Relaxed structures from a DFT study of Th at the Σ5 (001) twist grain boundary in fcc Ir

They can include metastable forms and reference structures, such as a clean host or a free molecule. Learned potentials proposed many of the starting structures, and made any amorphous part.

A periodic cell (Ir139Th), relaxed in r2SCAN with the first 20 atoms held:
140
Lattice="6.0794 6.0794 0 -6.0794 6.0794 0 -1.2228 -2.4329 27.4378" pbc="T T T"
Ir -0.001 0.001 0.864
Ir -0.001 6.08 0.864
Ir -1.23 2.445 1.172
Ir 1.23 3.635 1.172
Ir -2.444 4.85 1.172
Ir 3.635 4.849 1.172
Ir -3.634 7.31 1.171
Ir 2.445 7.31 1.171
Ir -1.23 8.524 1.172
Ir 1.23 9.714 1.172
Ir -1.815 -0.624 26.271
Ir -0.621 1.839 26.271
Ir -3.026 3.052 26.274
Ir 3.053 3.052 26.274
Ir -5.492 4.243 26.271
Ir 0.587 4.243 26.271
Ir -1.815 5.455 26.271
Ir -0.621 7.919 26.271
Ir -4.259 6.686 26.572
Ir 1.82 6.686 26.572
Ir 0.606 1.811 2.989
Ir -3.039 3.04 3.025
Ir 3.04 3.04 3.028
Ir -0.605 4.268 2.993
Ir -4.265 5.473 2.993
Ir 1.812 5.475 2.99
Ir -1.81 6.685 2.99
Ir 4.268 6.686 2.993
Ir 0.607 7.892 2.993
Ir -0.604 10.349 2.989
Ir 0.001 0.001 4.922
Ir -1.202 2.434 4.923
Ir 1.209 3.645 4.921
Ir -2.432 4.877 4.923
Ir 3.647 4.872 4.921
Ir 0.001 6.08 4.921
Ir -3.644 7.287 4.921
Ir 2.435 7.283 4.923
Ir -1.206 8.515 4.921
Ir 1.204 9.726 4.924
Ir 0.624 1.819 6.839
Ir -0.647 4.271 6.817
Ir -4.269 5.431 6.816
Ir 1.821 5.457 6.838
Ir -1.818 6.703 6.838
Ir 4.273 6.729 6.816
Ir 0.65 7.889 6.816
Ir -0.621 10.341 6.839
Ir -3.038 3.04 6.852
Ir 3.041 3.041 6.852
Ir 1.172 3.656 8.718
Ir 3.657 4.909 8.717
Ir -3.655 7.25 8.718
Ir -1.168 8.504 8.718
Ir 0.001 0.001 8.761
Ir -1.208 2.418 8.764
Ir -2.417 4.871 8.765
Ir 0.001 6.08 8.759
Ir 2.42 7.289 8.765
Ir 1.211 9.742 8.765
Ir -1.902 0.583 10.697
Ir -3.037 3.04 10.66
Ir -0.578 4.178 10.698
Ir -4.173 5.498 10.698
Ir 0.583 7.983 10.699
Ir 0.538 1.716 10.758
Th 3.043 3.04 10.775
Ir 1.717 5.543 10.758
Ir -1.714 6.617 10.758
Ir -0.534 10.445 10.759
Ir -1.276 2.395 12.556
Ir -4.796 3.686 12.556
Ir -2.396 4.799 12.557
Ir 2.401 7.361 12.558
Ir 1.094 3.617 12.662
Ir 3.617 4.988 12.661
Ir -3.611 7.172 12.662
Ir -1.088 8.546 12.663
Ir 0.005 0 12.916
Ir 0.003 6.079 12.913
Ir -3.045 3.04 14.635
Ir 3.036 3.04 14.592
Ir -0.596 1.818 14.915
Ir -5.497 4.259 14.913
Ir -1.821 5.493 14.909
Ir 1.811 6.667 14.908
Ir 0.606 4.29 14.985
Ir 4.286 5.469 14.983
Ir -4.297 6.69 14.981
Ir -0.619 7.868 14.987
Ir -1.242 3.654 16.749
Ir -0.004 0.002 16.808
Ir -2.432 1.232 16.754
Ir 1.221 2.44 16.776
Ir -3.661 4.845 16.753
Ir 2.435 4.857 16.778
Ir -0.004 6.08 16.81
Ir -2.448 7.3 16.778
Ir 1.233 8.503 16.752
Ir -1.23 9.717 16.774
Ir -1.84 -0.603 18.7
Ir -0.612 1.834 18.691
Ir -3.046 3.039 18.685
Ir 3.034 3.039 18.696
Ir -5.477 4.244 18.691
Ir 0.599 4.244 18.7
Ir -1.841 5.473 18.692
Ir -4.25 6.681 18.706
Ir 1.83 6.685 18.699
Ir -0.608 7.913 18.7
Ir -0.003 -0.008 20.616
Ir -2.431 1.226 20.608
Ir -4.873 2.423 20.609
Ir 1.204 2.42 20.61
Ir -1.224 3.654 20.602
Ir -3.652 4.862 20.609
Ir 2.425 4.863 20.609
Ir -0.004 6.071 20.617
Ir -2.428 7.304 20.609
Ir -1.221 9.737 20.603
Ir -1.827 -0.597 22.523
Ir -0.615 1.812 22.525
Ir -3.055 3.042 22.516
Ir 3.024 3.043 22.517
Ir -5.464 4.253 22.524
Ir 0.615 4.251 22.522
Ir -1.826 5.482 22.524
Ir -4.258 6.687 22.526
Ir 1.82 6.688 22.527
Ir -0.615 7.894 22.522
Ir -1.221 3.645 24.411
Ir 2.427 4.875 24.45
Ir -1.221 9.725 24.41
Ir 0.009 0.001 24.457
Ir -2.451 1.215 24.454
Ir -4.864 2.422 24.451
Ir 1.215 2.422 24.452
Ir -3.652 4.874 24.451
Ir 0.009 6.081 24.456
Ir -2.45 7.294 24.454

A slab (Ir139Th), relaxed in r2SCAN with the first 20 atoms held:
140
Lattice="6.0794 6.0794 0 -6.0794 6.0794 0 0 0 38.07" pbc="T T F"
Ir -0.622 1.843 17.868
Ir -3.026 3.053 17.868
Ir 3.053 3.053 17.868
Ir 0.588 4.247 17.868
Ir -1.816 5.457 17.868
Ir 4.263 5.458 17.868
Ir -0.622 7.922 17.868
Ir 0.588 10.327 17.868
Ir -4.258 6.689 18.172
Ir 1.821 6.69 18.172
Ir -1.219 3.65 19.899
Ir -1.219 9.73 19.899
Ir 0.013 1.208 20.204
Ir 2.418 2.418 20.204
Ir -4.856 4.882 20.204
Ir 1.223 4.883 20.204
Ir -2.451 6.092 20.204
Ir 3.628 6.093 20.204
Ir 0.013 7.287 20.204
Ir 2.418 8.497 20.204
Ir -0.609 1.827 6.497
Ir -3.041 3.043 6.497
Ir 3.038 3.043 6.497
Ir 0.606 4.257 6.497
Ir -1.826 5.473 6.497
Ir 4.254 5.473 6.497
Ir -4.257 6.69 6.495
Ir 1.822 6.689 6.495
Ir -0.609 7.906 6.497
Ir 0.606 10.336 6.497
Ir -0.001 0.004 8.311
Ir 1.216 2.434 8.312
Ir -1.218 3.65 8.31
Ir -3.651 4.866 8.312
Ir 2.428 4.866 8.312
Ir -0.001 6.084 8.311
Ir -2.434 7.296 8.311
Ir 3.646 7.295 8.311
Ir 1.216 8.513 8.312
Ir -1.218 9.729 8.31
Ir -0.61 1.826 10.251
Ir -3.041 3.041 10.25
Ir 3.038 3.041 10.25
Ir 0.606 4.258 10.25
Ir -1.826 5.474 10.251
Ir 4.254 5.474 10.251
Ir -4.257 6.69 10.256
Ir 1.822 6.69 10.256
Ir -0.61 7.905 10.251
Ir 0.606 10.338 10.25
Ir 1.207 2.433 12.18
Ir -1.218 3.65 12.173
Ir -3.643 4.867 12.18
Ir 2.436 4.867 12.18
Ir -0.001 6.075 12.18
Ir -2.435 7.305 12.18
Ir 3.644 7.305 12.18
Ir 1.207 8.512 12.18
Ir -1.218 9.729 12.173
Ir 0 12.154 12.18
Ir -0.612 1.816 14.097
Ir 3.026 3.045 14.096
Ir 0.617 4.255 14.096
Ir -1.824 5.484 14.097
Ir 4.255 5.484 14.097
Ir -4.258 6.69 14.101
Ir 1.822 6.69 14.101
Ir -0.612 7.896 14.097
Ir 3.026 9.124 14.096
Ir 0.617 10.334 14.096
Ir 1.214 2.423 16.036
Ir -1.219 3.65 15.995
Ir -3.652 4.877 16.036
Ir 2.428 4.877 16.036
Ir -6.071 6.083 16.037
Ir 0.009 6.083 16.037
Ir -2.446 7.297 16.037
Ir 3.633 7.297 16.036
Ir 1.214 8.503 16.036
Ir -1.219 9.73 15.995
Ir -1.827 1.84 22.035
Ir 0.593 3.041 22.035
Ir -3.031 4.26 22.035
Ir 3.046 4.256 22.035
Ir -0.611 5.461 22.035
Ir -1.823 7.917 22.037
Ir 0.595 9.124 22.035
Ir -0.615 11.543 22.037
Ir -4.259 6.69 22.073
Ir 1.821 6.69 22.073
Ir -0.017 1.214 23.974
Ir 2.426 2.443 23.975
Ir -1.219 3.65 23.968
Ir 1.217 4.853 23.975
Ir -2.421 6.087 23.974
Ir 3.653 6.085 23.976
Ir -0.011 7.295 23.976
Ir 2.425 8.527 23.975
Ir -1.219 9.73 23.97
Ir 1.216 10.937 23.975
Ir 0.6 3.025 25.892
Ir -3.038 4.276 25.892
Ir 3.038 4.262 25.894
Ir -0.594 5.47 25.893
Ir 5.472 5.473 25.896
Ir -4.258 6.69 25.897
Ir 1.821 6.69 25.896
Ir -1.83 7.907 25.896
Ir 4.236 7.911 25.893
Ir 0.604 9.118 25.894
Ir 0.004 1.227 27.808
Ir 2.437 2.44 27.823
Ir -1.219 3.651 27.806
Ir 1.205 4.872 27.806
Ir -2.441 6.074 27.808
Ir 3.651 6.075 27.825
Ir -0.008 7.305 27.825
Ir 2.438 8.509 27.807
Ir -1.218 9.73 27.829
Ir 1.205 10.94 27.823
Ir -1.834 1.835 29.745
Ir 0.596 3.035 29.741
Ir -3.033 4.266 29.741
Ir -0.603 5.466 29.744
Ir -4.258 6.69 29.731
Ir 1.821 6.69 29.729
Ir 3.06 4.24 29.774
Ir -1.809 7.931 29.776
Ir 0.582 9.14 29.774
Ir -0.628 11.529 29.776
Ir -0.036 1.18 31.579
Ir 2.384 2.406 31.582
Ir -1.218 3.651 31.554
Ir 1.252 4.832 31.58
Ir -4.82 4.895 31.582
Ir -2.401 6.121 31.579
Ir 3.616 6.125 31.582
Ir 0.027 7.255 31.582
Ir 2.39 8.549 31.58
Th -1.219 9.73 32.363
